Relaxed crystal structures

BeCdGe2As4 (I-4), relaxed in r2SCAN:
{"group": "I-4", "cell": {"a": 5.665, "c": 11.203}, "sites": [["Be", "2a", 0, 0, 0], ["Cd", "2c", 0, 0.5, 0.25], ["Ge", "2b", 0, 0, 0.5], ["Ge", "2d", 0, 0.5, 0.75], ["As", "8g", 0.2495, 0.2254, 0.1151]]}

BeZnGe2As4 (I-4), relaxed in r2SCAN:
{"group": "I-4", "cell": {"a": 5.534, "c": 11.053}, "sites": [["Be", "2a", 0, 0, 0], ["Zn", "2c", 0, 0.5, 0.25], ["Ge", "2b", 0, 0, 0.5], ["Ge", "2d", 0, 0.5, 0.75], ["As", "8g", 0.2359, 0.2369, 0.12]]}

BeCdSn2As4 (I-4), relaxed in r2SCAN:
{"group": "I-4", "cell": {"a": 5.845, "c": 11.775}, "sites": [["Be", "2a", 0, 0, 0], ["Cd", "2c", 0, 0.5, 0.25], ["Sn", "2b", 0, 0, 0.5], ["Sn", "2d", 0, 0.5, 0.75], ["As", "8g", 0.2254, 0.224, 0.1147]]}

BeZnPb2As4 (I-4), relaxed in r2SCAN:
{"group": "I-4", "cell": {"a": 5.817, "c": 11.828}, "sites": [["Be", "2a", 0, 0, 0], ["Zn", "2c", 0, 0.5, 0.25], ["Pb", "2b", 0, 0, 0.5], ["Pb", "2d", 0, 0.5, 0.75], ["As", "8g", 0.1968, 0.2355, 0.1197]]}

BeCdSi2As4 (I-4), relaxed in r2SCAN:
{"group": "I-4", "cell": {"a": 5.597, "c": 10.913}, "sites": [["Be", "2a", 0, 0, 0], ["Cd", "2c", 0, 0.5, 0.25], ["Si", "2b", 0, 0, 0.5], ["Si", "2d", 0, 0.5, 0.75], ["As", "8g", 0.2622, 0.2264, 0.1148]]}

BeCdGe2As4 (I-4), relaxed in r2SCANh:
{"group": "I-4", "cell": {"a": 5.65, "c": 11.163}, "sites": [["Be", "2a", 0, 0, 0], ["Cd", "2c", 0, 0.5, 0.25], ["Ge", "2b", 0, 0, 0.5], ["Ge", "2d", 0, 0.5, 0.75], ["As", "8g", 0.2507, 0.2256, 0.1152]]}
